Relaxed surfaces of La5Ge4 (Pnma)

Miller indices refer to the conventional cell with roughly a = 8.1 Å, b = 15.6 Å, c = 8.2 Å. A slab's termination, or an adsorbate's site, needn't be the most stable one. Unless it was free, the lattice is the bulk crystal's, which may come from another functional.

A (101) slab (32 Ge and 40 La atoms, net moment 4.5 μB), relaxed in r2SCAN:
72
Lattice="11.5818 0 0 0 15.5524 0 0 0 27.2797" pbc="T T F"
Ge 4.875 11.664 8.206
La 6.694 9.425 9.105
La 2.671 9.709 9.1
La 2.671 13.619 9.1
La 6.694 13.904 9.105
La 1.158 1.299 9.24
La 4.097 3.888 9.212
La 1.158 6.477 9.24
Ge 0.055 11.664 9.15
Ge 8.993 11.664 9.203
Ge 9.72 0.918 9.346
La 9.965 3.888 9.253
Ge 9.72 6.858 9.346
Ge 4.278 0.718 9.398
Ge 4.278 7.058 9.398
La 7.033 1.686 10.508
La 7.033 6.09 10.508
Ge 4.584 11.664 10.714
Ge 1.18 3.888 10.907
La 10.24 9.402 10.868
La 10.24 13.927 10.868
Ge 1.449 8.462 11.819
Ge 1.449 14.867 11.819
La 1.406 11.664 12.037
La 7.548 11.664 12.058
Ge 7.444 8.539 12.201
Ge 7.444 14.79 12.201
La 3.257 1.79 12.308
La 3.257 5.986 12.308
Ge 5.691 3.888 12.369
Ge 8.427 3.888 12.408
La 10.707 1.639 12.457
La 10.707 6.137 12.457
La 4.538 9.378 12.854
La 4.538 13.95 12.854
Ge 1.228 3.888 13.624
Ge 10.354 11.664 13.656
La 7.043 1.602 14.426
La 7.043 6.174 14.426
La 0.875 9.415 14.823
La 0.875 13.914 14.823
Ge 3.155 11.664 14.871
Ge 5.891 11.664 14.911
La 8.325 9.566 14.971
La 8.325 13.763 14.971
Ge 4.137 0.763 15.079
Ge 4.137 7.013 15.079
La 4.034 3.888 15.222
La 10.176 3.888 15.243
Ge 10.133 0.686 15.461
Ge 10.133 7.09 15.461
La 1.342 1.626 16.412
La 1.342 6.151 16.412
Ge 10.401 11.664 16.372
Ge 6.998 3.888 16.566
La 4.549 9.462 16.772
La 4.549 13.866 16.772
Ge 7.304 8.495 17.882
Ge 1.862 8.694 17.934
Ge 1.862 14.634 17.934
Ge 7.304 14.834 17.882
La 10.424 9.075 18.039
La 1.617 11.664 18.027
La 10.424 14.253 18.039
Ge 2.589 3.888 18.077
Ge 11.527 3.888 18.129
La 7.485 11.664 18.068
La 4.887 1.649 18.174
La 8.911 1.933 18.179
La 8.911 5.843 18.179
La 4.887 6.127 18.174
Ge 6.706 3.888 19.074
